Relaxed structures from a DFT study of one In atom on free-standing monolayer 1H-WSe2 with a vacancy of one W and all its six Se neighbours

They can include metastable forms and reference structures, such as a clean host or a free molecule. Learned potentials proposed many of the starting structures, and made any amorphous part.

A slab (InSe48W26, net moment 1 μB), relaxed in r2SCAN+rVV10:
75
Lattice="14.8463 8.5715 0 -14.8463 8.5715 0 0 0 17" pbc="T T F"
Se -1.602 4.638 6.846
Se 1.601 4.636 6.848
Se -4.917 4.716 6.849
Se -8.261 4.771 6.84
Se 8.26 4.77 6.838
Se -10.032 7.643 6.847
Se -6.623 7.62 6.847
Se -3.287 7.6 6.848
Se 0 7.605 6.842
Se 3.285 7.599 6.847
Se 6.62 7.618 6.845
Se 10.034 7.645 6.844
Se -4.94 10.498 6.846
Se -1.626 10.528 6.849
Se 1.624 10.528 6.849
Se 4.936 10.498 6.847
Se 8.304 10.473 6.848
Se -3.21 13.44 6.844
Se 3.215 13.438 6.845
Se -3.076 1.779 6.859
Se 3.041 1.758 6.866
Se 4.911 4.71 6.852
Se -8.313 10.473 6.852
Se 0.002 13.592 6.858
W -4.852 2.802 8.499
W -1.404 2.754 8.498
W 1.383 2.756 8.502
W 4.838 2.794 8.501
W -9.937 5.738 8.5
W -6.594 5.7 8.501
W -3.266 5.666 8.501
W 0 5.67 8.502
W 3.263 5.665 8.502
W 6.592 5.698 8.499
W 9.938 5.739 8.495
W -11.77 8.393 8.501
W 11.767 8.418 8.494
W -8.31 8.567 8.501
W -4.95 8.573 8.501
W -1.639 8.585 8.501
W 1.638 8.584 8.502
W 4.948 8.572 8.501
W 8.308 8.568 8.497
In 14.834 8.566 8.497
W -6.617 11.434 8.499
W 6.614 11.433 8.5
W -3.274 11.485 8.498
W -0.001 11.544 8.498
W 3.272 11.484 8.5
W -1.674 14.556 8.493
W 1.683 14.553 8.496
Se -3.073 1.775 10.134
Se 3.045 1.759 10.136
Se 4.914 4.71 10.149
Se 10.037 7.644 10.146
Se -8.311 10.474 10.149
Se 8.305 10.471 10.149
Se -3.208 13.444 10.146
Se 0 13.599 10.134
Se -1.602 4.635 10.154
Se 1.602 4.636 10.156
Se -4.916 4.714 10.152
Se -8.262 4.771 10.161
Se 8.263 4.772 10.157
Se -10.031 7.642 10.154
Se -6.623 7.62 10.155
Se -3.288 7.6 10.155
Se -0.001 7.605 10.162
Se 3.287 7.6 10.156
Se 6.623 7.618 10.152
Se -4.939 10.501 10.153
Se -1.626 10.532 10.15
Se 1.624 10.531 10.152
Se 4.936 10.498 10.154
Se 3.212 13.44 10.152

A slab (InSe48W26, net moment 1 μB), relaxed in r2SCAN+rVV10:
75
Lattice="14.8463 8.5715 0 -14.8463 8.5715 0 0 0 17" pbc="T T F"
Se -1.599 4.634 6.847
Se 1.594 4.641 6.844
Se -4.898 4.704 6.845
Se 4.899 4.707 6.849
Se -8.252 4.765 6.842
Se 8.251 4.765 6.842
Se -10.033 7.636 6.841
Se -6.621 7.611 6.849
Se -3.287 7.605 6.844
Se -0.001 7.615 6.841
Se 3.281 7.605 6.845
Se 6.617 7.614 6.845
Se 10.035 7.641 6.846
Se -4.947 10.5 6.848
Se 4.945 10.501 6.849
Se 8.325 10.462 6.846
Se -3.226 13.441 6.841
Se 3.222 13.442 6.84
Se -3.029 1.747 6.851
Se -11.816 10.317 6.86
Se -8.327 10.466 6.85
Se -1.625 10.545 6.852
Se 1.618 10.547 6.852
Se 0.002 13.645 6.864
In -0.002 0.005 8.499
W -1.378 2.744 8.499
W -4.832 2.79 8.499
W 1.377 2.762 8.5
W 4.822 2.788 8.5
W -9.932 5.736 8.5
W -6.579 5.684 8.5
W -3.261 5.67 8.5
W -0.004 5.675 8.5
W 3.258 5.667 8.499
W 6.582 5.693 8.499
W 9.929 5.739 8.5
W -11.773 8.367 8.5
W 11.783 8.386 8.5
W -8.314 8.561 8.5
W -4.951 8.573 8.5
W -1.641 8.592 8.5
W 1.637 8.596 8.499
W 4.947 8.573 8.499
W 8.307 8.56 8.499
W -6.632 11.427 8.5
W 6.636 11.427 8.499
W -3.278 11.489 8.5
W 3.274 11.491 8.5
W -0.003 11.578 8.5
W -1.716 14.568 8.5
W 1.722 14.578 8.5
Se -3.029 1.747 10.148
Se -11.815 10.318 10.14
Se -8.327 10.467 10.149
Se -1.625 10.545 10.148
Se 1.619 10.546 10.147
Se 4.946 10.501 10.149
Se 0.002 13.644 10.137
Se -1.599 4.634 10.152
Se 1.594 4.642 10.156
Se -4.898 4.704 10.154
Se 4.899 4.707 10.15
Se -8.252 4.764 10.157
Se 8.25 4.765 10.157
Se -10.033 7.636 10.159
Se -6.621 7.61 10.15
Se -3.287 7.605 10.155
Se -0.001 7.615 10.158
Se 3.282 7.605 10.153
Se 6.617 7.614 10.153
Se 10.034 7.641 10.153
Se -4.947 10.5 10.152
Se 8.325 10.462 10.153
Se -3.227 13.441 10.159
Se 3.222 13.441 10.16
